Relaxed surfaces of V3Cr2GaSn2 (I4/m)

Miller indices refer to the conventional cell with roughly a = 10.3 Å, c = 5.0 Å. A slab's termination, or an adsorbate's site, needn't be the most stable one. Unless it was free, the lattice is the bulk crystal's, which may come from another functional.

A (100) slab (8 Cr, 4 Ga, 8 Sn and 12 V atoms, net moment 4.1 μB), relaxed in r2SCAN with the first 12 atoms held:
32
Lattice="4.9465 0 0 0 10.29 0 0 0 25.4319" pbc="T T F"
Cr 0 2.863 10.911
V 2.473 7.457 10.885
Sn 0 8.562 11.837
Sn 2.473 1.693 11.872
Cr 0 5.912 12.425
V 2.473 4.403 12.456
V 0 0.742 12.976
Cr 2.473 9.523 13.007
Sn 0 3.452 13.56
Sn 2.473 6.873 13.595
Cr 2.473 2.282 14.521
V 0 7.978 14.547
Cr 2.473 0.784 7.832
V 0 9.581 7.968
Sn 2.473 8.288 8.199
Sn 0 2.055 8.264
V 2.473 2.83 9.439
Cr 0 7.442 9.423
V 1.235 10.25 10.034
V 3.711 10.25 10.034
Ga 1.233 5.146 10.123
Ga 3.714 5.146 10.123
Ga 1.24 10.289 15.309
Ga 3.706 10.289 15.309
V 1.238 5.185 15.398
V 3.709 5.185 15.398
V 0 2.315 15.993
Cr 2.473 7.993 16.009
Sn 2.473 3.09 17.168
Sn 0 7.147 17.233
V 2.473 5.854 17.464
Cr 0 4.361 17.6

A (110) slab (8 Cr, 4 Ga, 8 Sn and 12 V atoms, net moment 5.3 μB), relaxed in r2SCAN:
32
Lattice="4.9465 0 0 2.4733 7.2761 0 0 0 29.1122" pbc="T T F"
Ga 2.379 0.174 7.874
Sn 4.838 3.743 8.116
V 2.418 5.232 8.424
Cr 2.338 2.618 8.495
V 4.84 1.11 9.204
Cr 5.001 5.93 9.785
Sn 2.42 1.197 10.83
V 3.697 3.601 10.845
V 6.113 3.644 10.772
Sn 2.489 6.073 10.988
Cr 4.952 1.09 12.394
V 4.93 6.225 12.421
Sn 4.935 3.642 13.297
V 2.476 2.141 13.45
Cr 2.453 5.096 13.517
Ga 3.722 0.004 14.547
Ga 3.698 7.272 14.565
Cr 4.967 2.18 15.595
V 4.944 5.136 15.662
Sn 2.485 3.634 15.815
V 2.489 1.052 16.691
Cr 2.468 6.186 16.718
Sn 4.93 1.203 18.125
V 1.307 3.632 18.34
V 3.723 3.675 18.267
Sn 4.999 6.079 18.282
Cr 2.419 1.346 19.328
V 2.58 6.167 19.909
Cr 5.082 4.658 20.617
V 5.002 2.044 20.688
Sn 2.582 3.533 20.996
Ga 5.04 7.102 21.238

A (211) slab (16 Cr, 8 Ga, 16 Sn and 24 V atoms, net moment 13.6 μB), relaxed in r2SCAN with the first 26 atoms held:
64
Lattice="7.685 0 0 -2.3879 10.114 0 0 0 27.5479" pbc="T T F"
V 3.047 4.244 11.247
Ga -1.988 9.297 11.243
Sn 0.358 4.498 11.547
Cr 5.875 2.938 12.029
Sn 3.468 1.696 12.091
Sn 1.829 8.418 12.088
Cr -0.578 7.176 12.15
Sn 4.939 5.616 12.632
Ga 7.285 0.817 12.936
V 2.251 5.87 12.932
V 4.246 8.312 13.332
V -0.343 9.798 13.361
Cr 1.245 2.879 13.529
Cr 4.848 0.374 14.019
V 4.049 3.569 14.187
V -0.541 5.055 14.216
Ga 6.493 2.436 14.612
V 1.455 7.497 14.616
Sn -1.234 7.751 14.916
Cr 4.283 6.191 15.398
Cr 0.218 0.315 15.519
Sn 2.625 1.557 15.457
Sn 1.876 4.949 15.46
Sn 3.347 8.869 16.001
Ga 5.693 4.07 16.305
V 0.659 9.123 16.301
Cr 5.582 4.288 7.521
V 5.136 7.109 7.602
V 0.006 8.769 7.709
Ga -0.159 6.033 7.778
Sn 1.824 1.399 7.895
V 4.508 0.889 7.951
Sn 2.717 8.406 8.422
Sn 3.287 5.216 8.561
Cr 5.187 9.708 8.795
Cr 0.97 3.917 8.957
Sn 6.514 2.272 9.156
V 3.805 2.573 9.546
Ga -1.17 7.554 9.682
V 5.816 4.993 9.95
V 1.258 6.558 9.99
Cr 0.469 9.754 10.054
Cr 3.993 7.243 10.636
V 5.662 0.265 10.819
V 1.043 1.788 10.778
V 0.431 2.988 16.729
V 5.05 1.465 16.77
Cr -0.288 6.124 16.912
Cr 3.236 3.613 17.494
V 2.447 6.809 17.558
V 5.575 8.374 17.598
Ga 4.875 5.813 17.866
V 2.289 0.68 18.001
Sn 7.264 0.981 18.392
Cr 2.735 9.45 18.591
Cr 6.203 3.659 18.753
Sn 0.418 8.151 18.987
Sn 0.989 4.96 19.126
V 1.585 2.364 19.597
Sn 4.269 1.854 19.653
V 3.699 4.598 19.839
Ga 3.864 7.334 19.77
V -1.431 6.258 19.946
Cr -1.877 9.079 20.027

A (101) slab (12 Cr, 6 Ga, 12 Sn and 18 V atoms, net moment 6.8 μB), relaxed in r2SCAN with the first 18 atoms held:
48
Lattice="7.685 0 0 0.796 7.6436 0 0 0 28.5772" pbc="T T F"
V 4.845 7.479 11.738
V 1.249 4.939 12.381
Sn 4.939 2.172 12.808
V 7.144 0.511 13.061
V 2.251 2.028 13.174
Ga 6.489 5.848 13.18
Cr 4.052 4.685 13.3
Sn 2.672 7.008 13.555
Cr 7.107 3.334 13.956
Cr 4.283 0.006 14.621
Sn 1.829 3.975 15.022
Cr 8.134 6.298 15.277
V 1.455 1.311 15.403
Ga 5.697 5.135 15.397
V 4.246 2.828 15.516
Sn 6.451 1.167 15.769
V 3.253 6.044 16.196
V 7.342 3.504 16.839
V 5.752 1.112 7.751
Sn 6.571 3.716 8.062
Ga 8.388 7.205 8.577
V 3.894 3.319 8.711
V 0.965 2.008 8.769
Sn 3.267 0.596 8.865
Cr 5.87 6.194 9.044
Cr 0.888 4.71 9.673
Cr 5.745 1.51 10.107
Sn 3.423 5.409 10.452
Cr 1.319 0.122 10.909
V 3.019 2.697 10.858
V 5.913 4.359 11.029
Ga 7.412 6.699 10.957
Sn 0.282 2.581 11.366
Sn 3.423 0.758 17.211
V 6.273 6.624 17.548
Ga 4.774 4.284 17.62
V 0.686 0.642 17.719
Cr 2.386 3.217 17.668
Sn 1.078 5.574 18.125
Cr 5.645 1.829 18.471
Cr 3.613 6.273 18.904
Cr 6.316 4.789 19.534
Sn 0.438 2.743 19.712
V 2.741 1.331 19.808
V 7.496 0.021 19.866
Ga 3.798 3.778 20
Sn 5.615 7.267 20.515
V 5.638 2.227 20.826
